Relaxed structures: Sb3Co on amorphous HfSiO4

The learned potential PET-MAD made the oxide and the electrode by melting and quenching. DFT then relaxed the atoms toward forces of 0.1 eV/Å.

A periodic stack of oxide and electrode (Co12Hf19O76Sb37Si19), relaxed in r2SCAN:
163
Lattice="10.5 0 0 0 10.5 0 0 0 27.7665" pbc="T T T"
Si 10.152 1.761 0.424
O 2.063 9.266 0.405
O 7.152 7.517 0.533
Hf 9.139 8.616 0.604
O 5.055 9.228 1.053
O 9.713 6.913 1.255
O 5.71 5.029 1.419
O 3.713 6.755 1.436
Hf 5.692 0.907 1.563
Si 6.4 8.498 1.593
O 7.404 9.811 1.618
O 3.115 4.12 1.692
O 3.511 0.965 1.754
O 10.192 1.625 2.012
O 8.522 4.712 2.042
Si 4.149 5.321 1.991
O 10.11 9.612 2.035
Hf 1.575 10.456 1.998
Si 9.508 5.913 2.511
O 7.427 1.74 2.59
O 5.211 2.593 2.644
Hf 6.91 3.8 2.709
Hf 3.274 2.566 2.95
O 6.371 7.783 3.026
O 2.34 9.066 3.105
Hf 8.821 0.428 3.219
O 0.363 5.457 3.225
O 4.239 5.31 3.618
O 1.685 1.213 3.668
O 8.806 6.815 3.72
Si 7.585 7.819 4.16
O 8.095 9.328 4.232
O 6.836 4.615 4.43
Si 2.438 8.632 4.663
O 9.236 1.268 4.914
O 3.611 2.107 4.896
O 3.668 7.583 4.903
Si 3.774 5.965 5.048
O 1.066 7.89 5.075
Si 2.39 1.091 5.195
Hf 0.514 6 5.157
O 9.778 4.062 5.534
O 2.343 5.341 5.457
O 6.951 7.125 5.464
O 2.721 10.026 5.482
Si 6.554 5.565 5.732
O 4.969 5.545 6.068
O 1.377 1.661 6.312
Hf 10.026 2.204 6.42
Si 9.106 4.77 6.934
O 7.488 4.99 6.909
O 9.914 6.155 6.859
O 9.443 3.535 7.907
Sb 3.221 6.8 8.742
Sb 0.922 8.4 8.912
Sb 9.06 0.835 9.033
Sb 2.412 3.914 9.144
Sb 6.4 1.607 10.233
Sb 4.393 9.54 10.35
Sb 0.644 6.007 10.417
Sb 0.508 2.068 10.87
Co 2.436 7.953 10.965
Sb 8.677 9.735 11.343
Sb 8.062 3.76 11.411
Sb 4.066 3.942 11.536
Sb 4.806 6.887 11.564
Sb 8.405 6.719 11.944
Sb 1.18 9.887 11.974
Co 6.764 0.322 12.411
Sb 4.214 0.859 12.603
Co 6.033 2.811 12.627
Co 10.006 3.106 12.914
Co 0.402 6.229 12.894
Sb 1.803 4.166 13.391
Sb 2.538 7.295 13.402
Sb 6.387 8.811 13.791
Sb 7.925 1.754 14.064
Co 4.807 6.931 14.231
Sb 5.994 4.766 14.33
Sb 9.302 5.014 14.342
Co 7.608 6.778 14.449
Sb 9.94 8.059 14.5
Co 5.389 0.431 14.815
Sb 0.448 1.532 14.751
Sb 3.537 9.325 15.485
Sb 3.775 2.191 15.688
Co 6.263 2.753 15.794
Co 5.84 8.387 16.182
Co 8.965 1.572 16.453
Sb 0.272 3.853 16.611
Sb 3.884 6.41 16.585
Sb 6.838 0.2 16.912
Sb 7.729 7.023 17.028
Sb 0.266 7.52 17.254
Sb 7.859 3.697 17.543
Sb 0.13 10.446 17.502
Sb 5.001 3.959 17.906
Sb 2.655 1.236 18.327
Co 5.656 6.745 18.333
Sb 4.652 8.978 18.332
Sb 9.055 1.565 19.263
Sb 0.854 3.347 19.316
O 6.129 6.38 20.209
O 7.091 9.151 20.72
Si 6.803 7.591 21.044
O 4.599 0.159 21.109
O 2.774 6.105 21.617
O 5.459 3.99 21.735
O 8.144 7.021 21.799
Hf 4.712 5.884 21.854
O 2.046 10.193 21.993
Si 3.431 0.488 22.132
O 5.564 7.775 22.145
O 8.17 3.473 22.157
O 0.209 6.729 22.194
Hf 6.136 10.015 22.231
O 9.733 9.186 22.268
Si 6.582 3.13 22.446
O 6.761 1.446 22.456
O 3.146 2.031 22.529
Si 9.428 7.626 22.534
O 1.142 4.258 22.584
Si 1.502 5.823 22.567
O 0.059 1.64 23.079
Hf 0.583 10.161 23.274
O 4.225 10.286 23.508
Hf 8.763 2.367 23.649
Hf 1.768 2.795 23.708
O 4.549 5.771 23.791
O 7.089 9.173 23.875
O 6.655 3.339 24.088
O 1.798 6.207 24.147
O 9.213 7.609 24.225
O 1.22 8.84 24.647
O 2.166 0.841 24.796
Si 7.779 8.199 24.929
Si 3.752 0.323 24.984
O 9.672 3.503 24.953
O 2.601 3.808 25.135
O 10.088 0.247 25.248
O 7.768 1.377 25.312
O 4.697 1.516 25.401
Hf 3.552 5.527 25.408
O 7.224 6.873 25.6
Hf 0.587 7.059 25.569
Hf 6.11 2.748 25.949
Si 8.689 0.283 26.046
O 3.496 9.69 26.122
O 8.078 9.26 26.223
Si 9.325 4.178 26.399
O 5.106 4.434 26.366
O 9.963 5.643 26.379
Hf 1.383 10.044 26.385
O 2.281 6.861 26.588
O 4.812 6.92 26.615
O 7.7 4.214 26.678
O 10.477 8.564 26.892
Hf 6.431 5.874 27.117
O 9.948 3.209 27.548
O 9.014 0.68 27.595
O 1.056 1.073 27.72
O 6.137 1.776 27.747
Hf 3.592 8.04 27.753

A periodic stack of oxide and electrode (Co12Hf19O76Sb37Si19), relaxed in r2SCAN:
163
Lattice="10.5 0 0 0 10.5 0 0 0 27.3537" pbc="T T T"
O 5.496 0.534 0.303
O 9.217 0.738 0.315
O 1.745 4.174 0.256
O 2.909 10.116 0.324
O 4.22 4.995 0.475
O 2.081 7.231 0.458
O 3.695 2.344 0.85
O 7.876 8.52 0.902
Hf 6.07 9.152 0.901
Si 3.139 3.911 0.979
Hf 1.532 9.066 1.162
Hf 8.951 7.013 1.501
Si 9.963 1.256 1.643
O 10.227 2.834 1.552
O 6.242 3.519 1.791
Hf 5.381 1.817 1.938
O 0.806 0.424 2.021
O 9.948 5.221 1.996
O 7.305 6.013 2.06
O 5.058 8.405 2.446
O 6.689 0.257 2.471
O 10.367 8.204 2.538
O 3.05 4.071 2.578
Si 6.791 4.687 2.809
O 9.075 1.159 3.016
O 2.748 9.53 3.088
Hf 9.929 3.864 3.47
Si 7.847 0.242 3.602
O 7.997 3.928 3.565
Si 4.068 8.688 3.638
O 4.662 1.748 3.783
O 5.617 5.056 3.889
O 8.344 9.221 3.872
Hf 1.68 0.507 4.033
O 1.383 2.579 4.012
Si 2.325 3.956 3.982
Si 9.865 8.663 4.042
O 1.202 5.125 4.104
O 3.457 7.4 4.426
O 0.247 9.871 4.639
O 4.816 9.594 4.786
O 7.369 0.959 4.957
O 9.855 7.348 4.965
O 3.435 4.041 5.134
Si 4.947 4.68 5.309
Hf 5.639 1.638 5.486
O 9.816 4.27 5.485
O 2.67 0.201 5.688
Hf 0.274 5.877 5.848
O 5.781 3.509 6.037
Si 3.479 7.024 6.027
O 4.737 6.006 6.229
Si 3.987 9.901 6.185
O 2.095 6.378 6.491
O 3.722 8.436 6.832
O 4.922 0.467 6.939
Sb 9.787 6.831 8.704
Sb 1.403 9.939 8.761
Sb 6.646 3.435 9.151
Sb 6.993 6.28 9.418
Sb 4.536 8.659 9.73
Sb 3.898 3.812 9.96
Co 0.011 8.597 10.276
Sb 8.002 9.474 10.278
Sb 2.151 7.155 10.727
Sb 4.306 0.964 10.785
Sb 10.245 4.651 10.828
Sb 0.382 0.728 11.04
Co 8.833 6.846 11.042
Co 2.451 9.682 11.114
Sb 7.96 2.892 11.616
Co 8.568 0.516 12.267
Sb 4.403 4.93 12.587
Sb 4.678 8.515 12.619
Sb 9.43 8.657 12.658
Sb 7.614 5.956 12.943
Co 3.692 0.328 13.101
Co 2.785 6.844 13.188
Sb 6.221 1.268 13.426
Sb 1.78 9.155 13.527
Sb 2.529 2.419 13.611
Co 6.652 3.838 13.571
Sb 0.563 5.398 13.584
Sb 9.854 1.042 14.333
Co 2.817 4.675 14.54
Co 0.548 3.193 15.005
Sb 6.753 7.955 14.994
Co 1.783 0.546 15.148
Sb 8.48 3.534 15.33
Sb 4.274 0.477 15.609
Sb 5.134 4.363 15.621
Sb 3.241 6.958 15.656
Co 3.196 2.727 16.106
Sb 9.088 9.371 16.388
Sb 1.59 4.726 16.841
Co 5.502 6.731 16.761
Sb 8.257 6.197 16.978
Sb 1.595 9.296 17.07
Sb 1.116 1.796 17.259
Sb 5.042 9.046 17.892
Sb 7.647 2.704 17.977
Sb 4.712 2.552 18.181
Sb 7.615 10.337 18.554
Sb 4.239 5.421 18.716
Sb 6.629 6.815 19.203
O 0.67 1.099 20.449
O 1.392 8.939 20.62
O 0.14 3.771 20.795
O 10.265 6.394 21.108
O 5.245 2.958 21.191
O 8.127 4.716 21.195
Si 0.81 10.254 21.331
Si 0.861 2.448 21.389
O 2.501 2.66 21.445
Si 9.696 4.923 21.503
O 9.897 9.518 21.88
Si 4 2.331 22.017
Hf 6.386 4.345 22.081
Hf 0.885 7.663 22.11
O 4.179 0.739 22.252
O 5.146 5.798 22.434
O 2.912 8.157 22.585
O 1.641 0.002 22.749
O 0.077 1.976 22.734
O 1.772 5.932 23.046
O 9.91 4.816 23.125
O 4.215 3.119 23.445
O 7.35 0.081 23.522
Hf 3.729 6.59 23.527
Hf 3.567 9.877 23.509
Hf 8.958 9.386 23.597
O 7.736 7.823 23.76
O 1.615 3.494 23.916
O 7.08 3.983 23.851
Si 0.824 4.863 23.903
O 0.06 8.026 24.023
O 5.031 8.188 24.091
Hf 1.084 1.601 24.425
Si 6.494 7.856 24.8
O 5.057 0.417 24.924
O 2.51 0.124 25.029
Si 6.669 0.235 24.967
O 9.82 0.211 24.959
Si 3.896 3.511 24.984
O 3.747 5.145 25.073
O 2.64 7.426 25.249
O 0.553 5.362 25.424
O 6.385 6.405 25.541
O 2.82 2.486 25.659
Hf 6.798 4.425 25.698
O 6.883 9.236 25.707
O 7.582 1.342 25.779
O 10.306 2.403 25.941
O 5.232 3.18 25.878
Hf 0.706 7.448 25.895
Si 9.182 1.214 26.113
Hf 3.79 0.912 26.552
O 8.361 4.071 26.761
Hf 3.693 6.623 26.832
O 0.329 9.029 27
O 9.783 6.483 27.15
O 4.951 8.024 27.11
Hf 10.263 4.41 27.346

A periodic stack of oxide and electrode (Co12Hf19O76Sb37Si19), relaxed in r2SCAN:
163
Lattice="10.5 0 0 0 10.5 0 0 0 27.1155" pbc="T T T"
O 5.232 9.736 0.009
Hf 0.825 2.409 0.158
O 2.839 5.605 0.418
O 9.439 2.087 0.486
Hf 9.813 6.476 0.593
O 0.768 7.868 0.787
Si 1.71 9.173 0.763
O 7.705 9.966 0.977
O 5.04 7.293 1.128
Si 4.71 8.871 1.297
O 8.384 7.334 1.477
O 0.911 10.437 1.502
O 3.12 8.975 1.58
O 1.769 2.7 1.888
O 7.288 2.992 1.897
O 4.387 3.725 1.948
Hf 3.94 5.917 1.931
O 10.323 5.117 1.973
Si 5.942 3.639 2.53
Si 3.16 2.705 2.621
O 5.592 9.353 2.569
O 3.917 1.304 2.734
Hf 7.794 8.828 2.659
O 6.082 5.25 2.813
Si 0.231 10.442 3.036
O 9.632 9.281 3.179
O 9.959 1.341 3.331
O 2.831 6.58 3.384
Si 10.108 5.17 3.559
Hf 8.179 2 3.736
O 7.237 0.302 3.816
O 5.935 2.759 3.888
O 8.506 4.993 3.888
Hf 5.136 0.363 3.955
O 2.984 3.519 4.018
O 7.191 7.375 4.029
Si 7.077 5.802 4.109
O 1.44 10.258 4.098
O 0.252 6.54 4.153
O 0.343 3.936 4.358
Si 1.803 6.71 4.644
O 3.937 9.528 4.677
Si 1.804 3.902 5.089
Si 2.42 9.602 5.218
O 6.354 5.08 5.367
O 1.934 8.069 5.488
O 7.888 2.475 5.619
O 2.107 5.416 5.601
O 4.829 1.44 5.722
Hf 6.091 3.183 5.948
O 1.967 2.845 6.277
O 2.45 0.018 6.55
Hf 3.335 1.721 7.097
O 4.795 3.176 7.516
Sb 7.805 8.043 7.918
Sb 9.861 1.229 8.375
Sb 3.903 6.537 8.38
Sb 5.293 9.274 8.463
Sb 5.867 4.555 9.001
Sb 7.098 1.298 9.34
Sb 2.175 3.86 9.578
Sb 9.8 9.239 9.717
Sb 2.607 0.887 9.991
Co 7.103 9.335 10.228
Sb 7.547 6.861 10.523
Co 5.045 7.646 10.487
Sb 9.76 3.316 10.56
Co 4.074 5.162 10.569
Co 8.931 0.809 10.937
Sb 2.598 7.089 11.168
Sb 4.785 9.804 11.587
Co 1.708 2.658 11.741
Sb 4.239 3.042 11.822
Sb 0.64 0.437 12.247
Sb 7.737 9.947 12.503
Sb 5.269 6.216 12.579
Co 9.749 2.419 12.833
Co 2.991 5.162 12.97
Sb 7.488 3.213 13.517
Sb 0.785 4.197 13.55
Sb 10.204 8.361 14.349
Sb 2.988 0.004 14.733
Sb 8.755 5.925 14.699
Sb 2.981 7.017 14.706
Sb 3.493 3.416 14.819
Co 7.975 9.65 14.905
Sb 6.001 0.898 14.968
Sb 9.506 1.127 14.955
Co 1.348 2.088 15.097
Co 9.449 3.559 15.122
Sb 6.481 7.774 15.391
Co 8.798 7.788 16.552
Sb 5.668 4.829 16.84
Co 9.696 5.364 16.936
Sb 0.749 7.273 16.99
Sb 1.185 3.777 17.125
Sb 8.207 3.367 17.368
Sb 0.899 0.892 17.468
Sb 3.227 9.732 17.529
Sb 8.459 10.009 17.451
Sb 5.594 0.961 17.827
Sb 7.824 6.347 18.321
Sb 4.078 3.317 18.575
O 1.212 5.384 20.246
O 0.39 8.3 20.266
Si 0.533 6.752 20.773
O 3.229 0.368 20.852
O 8.605 9.632 20.889
O 5.944 9.999 20.854
O 9.513 6.316 21.075
O 0.559 0.203 21.203
O 1.782 2.617 21.276
Si 10.166 9.349 21.333
O 6.194 4.781 21.466
Si 4.431 9.973 21.524
Si 1.909 1.034 21.557
O 4.004 8.431 21.605
Si 7.203 9.255 21.604
O 6.983 7.654 21.82
Hf 7.811 5.771 21.857
Hf 1.474 4.455 22.083
O 1.476 6.893 22.147
O 3.305 5.136 22.283
O 8.634 4.066 22.706
O 10.049 8.696 22.815
O 7.928 1.361 22.863
O 4.606 0.155 22.991
Hf 5.026 4.429 23
Hf 3.45 7.247 23.091
O 2.088 0.918 23.233
O 10.366 2.265 23.231
O 7.034 9.589 23.219
Si 8.779 2.588 23.336
O 5.903 2.791 23.542
O 0.208 5.376 23.558
O 5.225 6.31 23.643
O 2.119 8.79 23.735
O 7.855 6.242 23.905
Hf 6.25 0.952 23.955
O 1.987 3.457 23.985
Hf 0.582 7.44 24.003
Si 1.219 2.04 24.09
Hf 6.516 7.842 24.151
O 4.588 8.555 24.49
O 2.349 6.47 24.693
Hf 9.19 5.03 24.848
Hf 3.247 10.054 24.782
O 8.534 2.998 24.934
O 4.299 4.152 25.061
O 4.4 1.293 25.23
O 1.039 1.393 25.527
O 9.98 6.801 25.619
O 7.086 0.724 25.833
Hf 2.425 4.794 25.776
O 7.172 8.562 25.833
Si 4.423 2.758 25.973
O 0.551 4.172 26.292
O 2.218 9.603 26.401
O 2.974 2.903 26.7
O 5.783 2.932 26.814
O 8.434 4.844 26.768
Si 6.859 9.875 26.751
Hf 7.822 2.905 26.9

A periodic stack of oxide and electrode (Co12Hf19O76Sb37Si19), relaxed in r2SCAN:
163
Lattice="10.5 0 0 0 10.5 0 0 0 26.8717" pbc="T T T"
O 9.248 2.309 0.116
Si 0.305 2.003 0.319
O 3.997 3.665 0.285
O 0.535 0.388 0.442
O 9.846 6.98 0.536
O 1.711 4.99 0.555
O 3.535 10.451 0.682
Hf 4.97 1.799 0.847
O 6.666 2.814 0.801
Si 8.207 3.034 1.134
O 8.605 4.571 1.248
Hf 1.1 6.733 1.249
O 7.11 7.683 1.335
O 9.457 9.263 1.628
O 0.794 2.636 1.751
O 1.664 8.931 1.828
Si 0.338 10.002 1.784
O 3.462 6.068 1.868
Hf 2.647 3.743 1.968
Si 3.229 9.614 2.062
O 6.144 0.603 2.164
Hf 8.63 6.303 2.2
O 4.452 8.618 2.193
O 3.606 2.09 2.271
O 8.503 2.135 2.576
O 0.044 6.246 2.948
O 0.382 0.37 3.129
Si 7.149 1.315 3.231
Hf 6.102 8.511 3.321
Si 3.913 6.05 3.486
O 1.467 4.021 3.64
O 3.948 4.405 3.62
O 2.979 10.255 3.563
O 7.818 5.204 3.668
O 8.116 7.811 3.747
Hf 0.103 2.478 3.763
O 5.317 6.767 3.793
O 7.726 0.027 4.075
O 6.524 2.41 4.192
O 2.584 6.591 4.251
O 5.214 9.47 4.782
O 1.524 1.779 4.948
O 9.793 3.987 4.864
Hf 0.922 5.67 4.947
O 0.103 8.372 4.896
Hf 1.041 10.214 5.001
Si 3.917 10.388 5.01
Si 8.414 4.863 5.099
Si 9.052 7.891 5.085
Hf 3.126 3.233 5.172
O 4.281 1.42 5.328
O 9.796 0.627 5.554
O 9.223 6.308 5.598
Si 8.264 0.059 5.667
O 2.721 9.859 5.978
Hf 6.179 2.641 6.149
O 1.885 4.473 6.093
O 8.327 8.961 6.07
O 7.482 4.174 6.176
O 4.583 3.774 6.286
O 7.312 0.965 6.545
Sb 1.021 6.44 8.388
Sb 4.91 0.825 8.838
Sb 5.651 3.616 9.142
Sb 3.684 6.97 9.319
Sb 6.723 8.005 9.322
Sb 1.405 3.718 9.487
Sb 8.619 3.593 9.74
Sb 1.992 0.586 9.866
Sb 9.432 7.181 10.245
Sb 8.555 0.574 10.447
Co 3.68 2.594 10.511
Co 6.161 10.117 10.711
Sb 3.816 9.182 11.057
Sb 3.702 4.93 11.407
Sb 6.518 6.011 11.524
Co 8.837 5.187 11.672
Sb 5.573 1.701 11.877
Sb 0.681 4.79 12.217
Sb 9.964 9.158 12.345
Sb 2.247 1.693 12.489
Sb 8.64 2.792 12.715
Sb 6.99 8.996 12.755
Co 2.683 5.568 13.595
Sb 3.818 7.843 13.821
Co 0.49 2.864 13.884
Sb 8.618 6.218 13.967
Co 6.173 6.947 13.955
Co 6.398 2.421 14.118
Sb 5.219 4.615 14.162
Sb 0.028 0.575 14.82
Sb 4.404 0.915 14.752
Sb 7.528 0.268 15.078
Sb 1.24 7.026 15.087
Co 5.481 9.204 15.197
Sb 2.281 3.787 15.327
Sb 9.42 3.945 15.642
Co 4.127 6.104 15.844
Co 4.585 3.049 16.081
Co 2.989 8.571 16.104
Sb 6.542 7.15 16.408
Sb 7.029 2.56 16.692
Sb 1.425 10.229 17.131
Co 2.737 4.234 17.647
Sb 4.818 9.369 17.598
Sb 0.405 5.432 17.745
Sb 3.403 1.736 17.897
Sb 5.185 4.837 17.916
Sb 2.993 6.9 18.036
Sb 1.176 3.053 19.216
O 0.184 8.289 19.895
O 8.415 9.736 20.428
O 6.869 1.338 20.534
O 4.99 3.205 20.668
Si 9.89 9.357 20.856
Si 0.791 7.467 21.194
Si 6.326 2.629 21.349
O 1.921 3.391 21.272
O 0.678 5.894 21.266
Si 7.253 10.475 21.297
O 0.331 0.019 21.414
O 5.967 9.474 21.393
O 7.522 3.667 21.668
O 2.051 8.234 21.801
O 3.245 0.78 21.985
Hf 3.649 2.706 22.075
O 9.947 8.154 22.123
O 3.469 5.077 22.479
O 4.783 7.417 22.631
Hf 1.873 10.116 22.607
Hf 1.389 4.736 22.726
O 7.754 0.292 22.806
Si 5.849 8.628 22.769
O 5.683 2.202 22.85
O 7.282 7.983 23.087
Si 4.519 5.969 23.288
Hf 7.547 4.212 23.545
O 0.234 3.376 23.667
O 5.836 5.196 23.746
O 8.966 5.537 23.736
Hf 8.983 7.457 23.834
O 2.695 3.113 23.904
O 1.213 6.486 23.996
O 5.377 9.68 23.957
O 1.27 0.825 24.085
Si 1.3 2.397 24.403
O 2.66 8.891 24.427
Hf 6.826 0.958 24.457
O 7.638 2.7 24.739
O 3.695 6.353 24.725
Si 2.281 7.336 24.814
O 10.007 8.619 25.095
Hf 4.171 9.749 25.625
O 7.65 7.455 25.725
O 5.08 1.034 25.77
O 7.74 10.36 25.853
O 1.239 2.551 26.027
O 2.308 7.316 26.45
O 5.205 8.333 26.393
Hf 8.835 8.921 26.585
Hf 3.788 5.572 26.742
O 5.726 5.853 26.836
Si 6.401 7.298 26.758

A periodic stack of oxide and electrode (Co12Hf19O76Sb37Si19), relaxed in r2SCAN:
163
Lattice="10.5 0 0 0 10.5 0 0 0 28.0244" pbc="T T T"
O 3.383 1.085 0.036
Hf 8.068 6.388 0.223
O 1.187 10.083 0.15
O 10.009 3.218 0.266
O 4.2 8.645 0.465
O 6.705 5.016 0.597
Si 5.42 4.103 0.907
O 4.003 5.005 1.024
O 9.127 0.377 1.222
Hf 0.628 6.937 1.543
O 2.764 6.964 1.733
O 7.267 7.669 1.714
Si 1.411 10.168 1.768
Hf 9.688 2.248 1.883
Hf 7.522 9.658 1.873
O 9.386 6.044 1.966
Si 4.339 9.246 2.047
O 5.668 10.208 2.011
O 2.933 10.029 2.233
O 5.523 3.373 2.322
O 1.452 4.927 2.317
Si 2.997 5.444 2.308
O 0.471 8.927 2.279
O 0.873 1.088 2.393
O 7.891 2.392 2.606
O 4.571 8.235 3.26
Si 6.771 3.286 3.37
O 8.495 9.005 3.547
O 10.391 3.133 3.629
O 7.303 4.798 3.65
Hf 7.624 6.758 3.635
O 3.778 5.183 3.664
O 0.952 6.988 3.662
Hf 0.168 5.162 4.126
O 3.023 2.206 4.346
Hf 10.281 8.502 4.346
Hf 1.206 1.738 4.38
O 1.217 10.123 4.58
O 6.262 2.484 4.665
O 9.281 6.656 4.714
O 6.5 7.376 5.058
O 1.71 4.782 5.246
Si 3.307 5.169 5.26
Hf 4.755 8.171 5.294
O 4.26 10.333 5.278
Hf 4.549 2.143 5.573
O 3.558 6.678 5.75
O 4.142 4.036 6.035
O 0.62 1.301 6.258
O 10.347 9.055 6.304
Si 0.974 10.207 6.258
Sb 9.467 4.309 6.896
Si 3.909 10.227 6.909
O 2.3 9.908 7.116
O 4.744 8.896 7.232
O 4.27 1.236 7.366
Sb 7.846 2.05 7.523
Sb 5.954 3.503 9.04
Sb 0.334 3.118 9.11
Sb 8.248 5.311 9.327
Sb 0.885 6.341 9.409
Sb 8.308 0.273 9.989
Co 8.428 2.811 9.976
Sb 4.032 9.352 10.406
Sb 3.496 6.047 10.747
Sb 0.407 9.012 10.903
Co 10.128 4.734 10.968
Sb 7.001 7.533 11.005
Co 6.441 9.906 11.404
Sb 6.286 2.015 11.458
Co 1.143 6.701 11.918
Co 4.865 7.682 12.166
Sb 9.118 2.898 12.302
Sb 1.751 4.34 12.405
Co 2.404 9.218 12.366
Sb 9.181 6.473 12.677
Sb 8.402 9.857 13.199
Sb 4.601 10.162 13.171
Sb 5.234 5.215 13.436
Co 0.066 8.478 13.405
Sb 1.153 0.401 13.707
Sb 2.454 7.35 13.904
Co 9.389 1.477 14.177
Sb 5.83 7.899 14.591
Co 8.373 7.901 14.859
Sb 7.708 5.464 15.284
Sb 7.19 1.488 15.394
Co 10.071 9.903 15.376
Sb 9.901 3.448 15.513
Co 4.032 6.247 15.47
Sb 3.284 1.728 15.671
Sb 2.233 4.487 15.762
Sb 0.124 7.544 15.862
Co 9.304 1.387 16.765
Sb 8.137 9.502 16.937
Sb 1.186 0.144 17.074
Sb 5.138 9.881 17.373
Sb 5.474 5.622 17.53
Sb 3.376 7.595 17.585
Sb 7.622 2.751 18.246
Sb 4.144 3.036 18.208
Sb 1.606 4.441 18.657
Sb 10.427 2.16 18.885
Sb 5.71 0.991 19.627
O 9.819 9.766 20.685
O 7.861 7.691 20.907
O 5.045 6.031 20.98
O 1.782 1.391 21.52
Si 9.122 8.543 21.485
Hf 10.401 0.874 21.749
O 3.559 3.37 21.85
O 7.694 4.643 21.911
Hf 6.766 6.358 21.932
O 10.25 7.481 21.949
O 9.301 2.47 22.123
Hf 3.694 5.296 22.157
O 1.985 6.198 22.176
Si 2.904 2.027 22.481
O 10.237 4.899 22.614
Si 8.943 3.94 22.662
Si 0.494 6.33 22.779
O 8.594 9.38 22.81
O 4.063 0.966 22.865
O 6.023 9.295 23.327
O 5.127 5.983 23.524
O 0.259 0.26 23.573
O 7.526 7.13 23.638
Si 7.471 8.722 23.763
O 2.179 2.433 23.899
Hf 5.319 0.413 24.207
O 6.754 1.724 24.152
O 8.475 3.785 24.263
O 3.28 4.689 24.394
O 0.573 6.684 24.363
Si 4.786 5.227 24.927
Si 7.15 3.053 24.97
Si 2.242 3.556 25.035
Si 0.589 0.046 25.1
O 5.852 4.025 25.053
O 7.719 9.255 25.299
O 2.164 0.047 25.425
O 0.763 4.029 25.375
O 0.007 9.1 25.729
O 4.522 1.243 25.879
O 10.21 1.002 26.147
O 5.252 9.386 26.091
Hf 0.466 7.148 26.236
O 4.508 5.976 26.308
O 7.803 2.827 26.418
Hf 9.628 3.656 26.432
O 2.914 3.205 26.462
O 2.44 8.074 26.513
Si 6.739 8.888 26.556
O 9.344 5.623 26.774
Hf 3.354 9.97 26.878
O 6.892 7.354 26.974
Si 4.007 2.196 27.084
Hf 9.698 10.01 27.465
Hf 3.417 6.843 27.733
O 7.543 9.714 27.748
O 5.181 3.052 27.752
O 1.454 6.17 27.755
O 9.835 7.917 27.967
